Relaxed surfaces of TiFe14Al (Cmmm)

Miller indices refer to the conventional cell with roughly a = 5.8 Å, b = 8.1 Å, c = 8.1 Å. A slab's termination, or an adsorbate's site, needn't be the most stable one. Unless it was free, the lattice is the bulk crystal's, which may come from another functional.

A (001) slab (2 Al, 28 Fe and 2 Ti atoms, net moment 63.8 μB), relaxed in RPBE with the first 16 atoms held:
32
Lattice="5.0224 0 0 -1.6185 4.7545 0 0 0 29.0109" pbc="T T F"
Al 1.702 2.377 5.931
Ti 0 0 5.99
Fe 2.511 0 6.266
Fe -0.809 2.377 6.266
Fe 0.841 1.175 8.143
Fe 2.563 3.579 8.143
Fe 3.342 1.203 8.167
Fe 0.062 3.551 8.167
Fe 0 0 10.186
Fe 2.511 0 10.186
Fe -0.809 2.377 10.186
Fe 1.702 2.377 10.186
Fe 0.849 1.186 12.174
Fe 3.343 1.203 12.238
Fe 0.061 3.552 12.238
Fe 2.555 3.569 12.174
Ti 0 0 14.275
Fe 2.511 0 14.275
Fe -0.809 2.377 14.275
Al 1.702 2.377 14.275
Fe 3.344 1.202 16.304
Fe 0.06 3.553 16.304
Fe 0.849 1.186 16.376
Fe 2.555 3.569 16.376
Fe 0 0 18.372
Fe 2.511 0 18.35
Fe -0.809 2.377 18.35
Fe 1.702 2.377 18.38
Fe 0.846 1.182 20.376
Fe 3.36 1.19 20.353
Fe 0.044 3.564 20.353
Fe 2.558 3.573 20.376

A (001) slab (2 Al, 28 Fe and 2 Ti atoms, net moment 63.8 μB), relaxed in RPBE with the first 16 atoms held:
32
Lattice="5.0224 0 0 -1.6185 4.7545 0 0 0 29.0109" pbc="T T F"
Fe 0.846 1.182 6.134
Fe 2.558 3.573 6.134
Fe 3.36 1.19 6.155
Fe 0.044 3.564 6.155
Fe 0 0 8.139
Fe 1.702 2.377 8.131
Fe 2.511 0 8.159
Fe -0.809 2.377 8.159
Fe 0.849 1.186 10.139
Fe 2.555 3.569 10.139
Fe 3.343 1.203 10.204
Fe 0.061 3.552 10.204
Ti 0 0 12.238
Fe 2.511 0 12.238
Fe -0.809 2.377 12.238
Al 1.702 2.377 12.238
Fe 0.849 1.186 14.345
Fe 3.342 1.203 14.271
Fe 0.062 3.551 14.271
Fe 2.555 3.568 14.345
Fe 0 0 16.335
Fe 2.511 0 16.307
Fe -0.809 2.377 16.307
Fe 1.702 2.377 16.343
Fe 3.342 1.203 18.336
Fe 0.062 3.552 18.336
Fe 0.84 1.174 18.37
Fe 2.564 3.581 18.37
Fe 2.511 0 20.237
Fe -0.809 2.377 20.237
Ti 0 0 20.522
Al 1.702 2.377 20.579

A (001) slab with O added as an adsorbate (6 Al, 84 Fe, 1 O and 6 Ti atoms, net moment 191.5 μB), relaxed in RPBE with the first 48 atoms held:
97
Lattice="-6.641 4.7545 0 -1.7854 -9.509 0 0 0 29.0109" pbc="T T F"
Fe -4.25 -5.936 6.134
Fe -7.58 -3.573 6.134
Fe -2.558 -3.573 6.134
Fe -5.869 -1.182 6.134
Fe -0.846 -1.182 6.134
Fe -4.176 1.182 6.134
Fe -1.741 -5.945 6.155
Fe -5.067 -3.564 6.155
Fe -3.36 -1.19 6.155
Fe -6.685 1.19 6.155
Fe -1.663 1.19 6.155
Fe -4.978 3.564 6.155
Fe -3.404 -4.755 8.139
Fe -6.724 -2.377 8.131
Fe -1.702 -2.377 8.131
Fe -5.022 0 8.139
Fe 0 0 8.139
Fe -3.32 2.377 8.131
Fe -2.595 -7.132 8.159
Fe -5.915 -4.755 8.159
Fe -0.893 -4.755 8.159
Fe -4.213 -2.377 8.159
Fe -2.511 0 8.159
Fe -5.832 2.377 8.159
Fe -4.253 -5.94 10.139
Fe -7.577 -3.569 10.139
Fe -2.555 -3.569 10.139
Fe -5.871 -1.186 10.139
Fe -0.849 -1.186 10.139
Fe -4.173 1.186 10.139
Fe -1.724 -5.957 10.204
Fe -5.084 -3.552 10.204
Fe -3.343 -1.203 10.204
Fe -6.702 1.203 10.204
Fe -1.68 1.203 10.204
Fe -4.961 3.552 10.204
Fe -2.595 -7.132 12.238
Fe -5.915 -4.755 12.238
Ti -3.404 -4.755 12.238
Fe -0.893 -4.755 12.238
Al -6.724 -2.377 12.238
Fe -4.213 -2.377 12.238
Al -1.702 -2.377 12.238
Ti -5.022 0 12.238
Fe -2.511 0 12.238
Ti 0 0 12.238
Fe -5.832 2.377 12.238
Al -3.32 2.377 12.238
Fe -3.467 -8.303 14.273
Fe -6.746 -5.955 14.269
Fe -1.726 -5.958 14.272
Fe -4.253 -5.94 14.344
Fe -7.58 -3.567 14.347
Fe -5.087 -3.55 14.269
Fe -2.558 -3.567 14.343
Fe -5.875 -1.186 14.345
Fe -3.342 -1.201 14.269
Fe -0.849 -1.182 14.344
Fe -6.706 1.204 14.269
Fe -4.175 1.187 14.347
Fe -1.789 -9.502 16.341
Fe -5.107 -7.128 16.342
Fe -2.596 -7.127 16.319
Fe -5.919 -4.758 16.307
Fe -3.408 -4.752 16.331
Fe -0.902 -4.758 16.305
Fe -6.729 -2.377 16.347
Fe -4.217 -2.372 16.297
Fe -1.704 -2.371 16.337
Fe -5.029 0 16.331
Fe -2.512 0.008 16.311
Fe -5.83 2.386 16.297
Fe -5.078 -3.539 18.313
Fe -3.361 -1.203 18.331
Fe -6.701 1.22 18.308
Fe -4.188 1.17 18.35
Fe -4.982 3.549 18.345
Fe -3.459 -8.288 18.358
Fe -1.737 -5.96 18.368
Fe -4.243 -5.923 18.364
Fe -7.581 -3.576 18.385
Fe -2.565 -3.572 18.358
Fe -5.893 -1.172 18.382
Fe -0.86 -1.166 18.36
Fe -5.878 -4.723 20.18
Fe -0.884 -4.677 20.206
Fe -4.26 -2.371 20.242
Fe -2.551 0.023 20.211
Fe -5.875 2.359 20.234
Fe -2.673 -7.09 20.362
Ti -3.407 -4.734 20.51
Ti -5.045 0.007 20.513
Al -3.382 2.4 20.524
Ti -1.816 -9.473 20.613
Al -1.744 -2.332 20.576
Al -6.744 -2.33 20.688
O -8.072 -3.163 21.675

A (001) slab with O added as an adsorbate (6 Al, 84 Fe, 1 O and 6 Ti atoms, net moment 190.8 μB), relaxed in RPBE with the first 48 atoms held:
97
Lattice="-6.641 4.7545 0 -1.7854 -9.509 0 0 0 29.0109" pbc="T T F"
Fe -4.25 -5.936 6.134
Fe -7.58 -3.573 6.134
Fe -2.558 -3.573 6.134
Fe -5.869 -1.182 6.134
Fe -0.846 -1.182 6.134
Fe -4.176 1.182 6.134
Fe -1.741 -5.945 6.155
Fe -5.067 -3.564 6.155
Fe -3.36 -1.19 6.155
Fe -6.685 1.19 6.155
Fe -1.663 1.19 6.155
Fe -4.978 3.564 6.155
Fe -3.404 -4.755 8.139
Fe -6.724 -2.377 8.131
Fe -1.702 -2.377 8.131
Fe -5.022 0 8.139
Fe 0 0 8.139
Fe -3.32 2.377 8.131
Fe -2.595 -7.132 8.159
Fe -5.915 -4.755 8.159
Fe -0.893 -4.755 8.159
Fe -4.213 -2.377 8.159
Fe -2.511 0 8.159
Fe -5.832 2.377 8.159
Fe -4.253 -5.94 10.139
Fe -7.577 -3.569 10.139
Fe -2.555 -3.569 10.139
Fe -5.871 -1.186 10.139
Fe -0.849 -1.186 10.139
Fe -4.173 1.186 10.139
Fe -1.724 -5.957 10.204
Fe -5.084 -3.552 10.204
Fe -3.343 -1.203 10.204
Fe -6.702 1.203 10.204
Fe -1.68 1.203 10.204
Fe -4.961 3.552 10.204
Fe -2.595 -7.132 12.238
Fe -5.915 -4.755 12.238
Ti -3.404 -4.755 12.238
Fe -0.893 -4.755 12.238
Al -6.724 -2.377 12.238
Fe -4.213 -2.377 12.238
Al -1.702 -2.377 12.238
Ti -5.022 0 12.238
Fe -2.511 0 12.238
Ti 0 0 12.238
Fe -5.832 2.377 12.238
Al -3.32 2.377 12.238
Fe -3.463 -8.305 14.271
Fe -1.723 -5.958 14.271
Fe -4.251 -5.941 14.345
Fe -7.575 -3.568 14.343
Fe -5.083 -3.553 14.271
Fe -2.554 -3.57 14.345
Fe -5.872 -1.188 14.343
Fe -3.341 -1.204 14.271
Fe -0.848 -1.189 14.343
Fe -6.702 1.2 14.271
Fe -4.17 1.186 14.343
Fe -4.96 3.551 14.271
Fe -5.104 -7.129 16.339
Fe -2.593 -7.134 16.314
Fe -8.422 -4.756 16.328
Fe -3.401 -4.757 16.339
Fe -5.91 -4.75 16.307
Fe -6.724 -2.377 16.338
Fe -4.216 -2.384 16.307
Fe -1.704 -2.38 16.339
Fe -7.531 -0.001 16.314
Fe -5.02 -0.004 16.328
Fe -2.501 0.012 16.307
Fe -5.84 2.364 16.307
Fe -1.725 -5.957 18.347
Fe -3.331 -1.198 18.313
Fe -0.831 -1.173 18.348
Fe -4.179 1.164 18.348
Fe -4.962 3.54 18.313
Fe -3.45 -8.287 18.364
Fe -4.244 -5.927 18.367
Fe -7.591 -3.587 18.351
Fe -5.083 -3.552 18.357
Fe -2.565 -3.582 18.367
Fe -5.858 -1.167 18.351
Fe -6.716 1.182 18.364
Fe -5.97 -4.84 20.241
Fe -4.15 -2.298 20.241
Fe -2.502 -0.017 20.227
Fe -5.813 2.374 20.227
Fe -2.558 -7.132 20.351
Al -6.602 -2.465 20.445
Fe -7.522 -0.034 20.351
Al -1.664 -2.38 20.508
Ti -5.021 0.01 20.506
Ti -0.009 -0.005 20.506
Al -3.306 2.342 20.508
Ti -3.486 -4.696 20.563
O -2.15 -5.652 21.528

A (001) slab with O added as an adsorbate (6 Al, 84 Fe, 1 O and 6 Ti atoms, net moment 191.6 μB), relaxed in RPBE with the first 48 atoms held:
97
Lattice="-6.641 4.7545 0 -1.7854 -9.509 0 0 0 29.0109" pbc="T T F"
Fe -4.25 -5.936 6.134
Fe -7.58 -3.573 6.134
Fe -2.558 -3.573 6.134
Fe -5.869 -1.182 6.134
Fe -0.846 -1.182 6.134
Fe -4.176 1.182 6.134
Fe -1.741 -5.945 6.155
Fe -5.067 -3.564 6.155
Fe -3.36 -1.19 6.155
Fe -6.685 1.19 6.155
Fe -1.663 1.19 6.155
Fe -4.978 3.564 6.155
Fe -3.404 -4.755 8.139
Fe -6.724 -2.377 8.131
Fe -1.702 -2.377 8.131
Fe -5.022 0 8.139
Fe 0 0 8.139
Fe -3.32 2.377 8.131
Fe -2.595 -7.132 8.159
Fe -5.915 -4.755 8.159
Fe -0.893 -4.755 8.159
Fe -4.213 -2.377 8.159
Fe -2.511 0 8.159
Fe -5.832 2.377 8.159
Fe -4.253 -5.94 10.139
Fe -7.577 -3.569 10.139
Fe -2.555 -3.569 10.139
Fe -5.871 -1.186 10.139
Fe -0.849 -1.186 10.139
Fe -4.173 1.186 10.139
Fe -1.724 -5.957 10.204
Fe -5.084 -3.552 10.204
Fe -3.343 -1.203 10.204
Fe -6.702 1.203 10.204
Fe -1.68 1.203 10.204
Fe -4.961 3.552 10.204
Fe -2.595 -7.132 12.238
Fe -5.915 -4.755 12.238
Ti -3.404 -4.755 12.238
Fe -0.893 -4.755 12.238
Al -6.724 -2.377 12.238
Fe -4.213 -2.377 12.238
Al -1.702 -2.377 12.238
Ti -5.022 0 12.238
Fe -2.511 0 12.238
Ti 0 0 12.238
Fe -5.832 2.377 12.238
Al -3.32 2.377 12.238
Fe -3.465 -8.304 14.27
Fe -6.744 -5.956 14.27
Fe -1.724 -5.96 14.271
Fe -4.253 -5.94 14.345
Fe -7.578 -3.57 14.345
Fe -5.086 -3.553 14.271
Fe -2.557 -3.572 14.342
Fe -5.873 -1.187 14.344
Fe -3.342 -1.204 14.27
Fe -0.848 -1.184 14.343
Fe -6.704 1.203 14.27
Fe -4.173 1.187 14.347
Fe -5.103 -7.128 16.343
Fe -2.596 -7.132 16.317
Fe -8.425 -4.753 16.335
Fe -5.914 -4.756 16.317
Fe -3.405 -4.756 16.334
Fe -0.898 -4.763 16.304
Fe -6.725 -2.379 16.341
Fe -4.219 -2.385 16.304
Fe -1.703 -2.379 16.331
Fe -5.024 -0.002 16.329
Fe -2.508 0.01 16.304
Fe -5.824 2.384 16.304
Fe -3.345 -1.198 18.313
Fe -0.854 -1.193 18.335
Fe -6.697 1.202 18.313
Fe -3.452 -8.302 18.367
Fe -1.724 -5.965 18.362
Fe -6.747 -5.943 18.367
Fe -4.24 -5.923 18.368
Fe -7.581 -3.573 18.362
Fe -5.091 -3.554 18.362
Fe -2.562 -3.579 18.361
Fe -5.867 -1.18 18.368
Fe -4.18 1.177 18.352
Fe -4.185 -2.352 20.221
Fe -7.519 0.035 20.221
Fe -2.539 -0.014 20.223
Fe -5.836 2.347 20.223
Fe -2.572 -7.118 20.321
Fe -5.909 -4.728 20.321
Al -5.105 -7.131 20.528
Ti -3.4 -4.749 20.506
Ti -5.015 0.01 20.507
Al -1.698 -2.372 20.581
Ti -0.044 -0.062 20.565
Al -6.652 -2.276 20.667
O -7.555 -3.537 21.614

A (001) slab (6 Al, 84 Fe and 6 Ti atoms, net moment 190.9 μB), relaxed in RPBE with the first 48 atoms held:
96
Lattice="-6.641 4.7545 0 -1.7854 -9.509 0 0 0 29.0109" pbc="T T F"
Fe -4.25 -5.936 6.134
Fe -7.58 -3.573 6.134
Fe -2.558 -3.573 6.134
Fe -5.869 -1.182 6.134
Fe -0.846 -1.182 6.134
Fe -4.176 1.182 6.134
Fe -1.741 -5.945 6.155
Fe -5.067 -3.564 6.155
Fe -3.36 -1.19 6.155
Fe -6.685 1.19 6.155
Fe -1.663 1.19 6.155
Fe -4.978 3.564 6.155
Fe -3.404 -4.755 8.139
Fe -6.724 -2.377 8.131
Fe -1.702 -2.377 8.131
Fe -5.022 0 8.139
Fe 0 0 8.139
Fe -3.32 2.377 8.131
Fe -2.595 -7.132 8.159
Fe -5.915 -4.755 8.159
Fe -0.893 -4.755 8.159
Fe -4.213 -2.377 8.159
Fe -2.511 0 8.159
Fe -5.832 2.377 8.159
Fe -4.253 -5.94 10.139
Fe -7.577 -3.569 10.139
Fe -2.555 -3.569 10.139
Fe -5.871 -1.186 10.139
Fe -0.849 -1.186 10.139
Fe -4.173 1.186 10.139
Fe -1.724 -5.957 10.204
Fe -5.084 -3.552 10.204
Fe -3.343 -1.203 10.204
Fe -6.702 1.203 10.204
Fe -1.68 1.203 10.204
Fe -4.961 3.552 10.204
Fe -2.595 -7.132 12.238
Fe -5.915 -4.755 12.238
Ti -3.404 -4.755 12.238
Fe -0.893 -4.755 12.238
Al -6.724 -2.377 12.238
Fe -4.213 -2.377 12.238
Al -1.702 -2.377 12.238
Ti -5.022 0 12.238
Fe -2.511 0 12.238
Ti 0 0 12.238
Fe -5.832 2.377 12.238
Al -3.32 2.377 12.238
Fe -1.726 -5.956 14.272
Fe -4.254 -5.938 14.345
Fe -7.58 -3.565 14.346
Fe -2.557 -3.566 14.346
Fe -5.087 -3.55 14.27
Fe -5.874 -1.184 14.346
Fe -3.344 -1.201 14.271
Fe -0.852 -1.185 14.345
Fe -6.705 1.205 14.27
Fe -4.176 1.187 14.344
Fe -1.684 1.205 14.271
Fe -4.962 3.553 14.272
Fe -2.597 -7.128 16.308
Fe -5.92 -4.751 16.306
Fe -3.409 -4.751 16.335
Fe -0.896 -4.752 16.306
Fe -6.728 -2.374 16.345
Fe -4.217 -2.372 16.306
Fe -1.706 -2.374 16.344
Fe -5.026 0.005 16.335
Fe -2.516 0.002 16.306
Fe -0.005 0.003 16.333
Fe -5.836 2.381 16.307
Fe -3.325 2.381 16.342
Fe -1.73 -5.953 18.338
Fe -5.093 -3.545 18.333
Fe -3.349 -1.199 18.339
Fe -6.711 1.208 18.334
Fe -1.69 1.209 18.333
Fe -4.967 3.556 18.338
Fe -4.251 -5.922 18.372
Fe -7.597 -3.577 18.371
Fe -2.572 -3.577 18.371
Fe -5.869 -1.166 18.37
Fe -0.846 -1.166 18.37
Fe -4.19 1.179 18.372
Fe -2.612 -7.129 20.237
Fe -5.924 -4.742 20.237
Fe -0.902 -4.741 20.238
Fe -4.23 -2.374 20.238
Fe -2.519 0.015 20.237
Fe -5.848 2.379 20.237
Ti -3.413 -4.748 20.525
Ti -5.032 0.005 20.524
Ti -0.009 0.006 20.524
Al -6.742 -2.366 20.581
Al -1.719 -2.366 20.578
Al -3.339 2.389 20.582
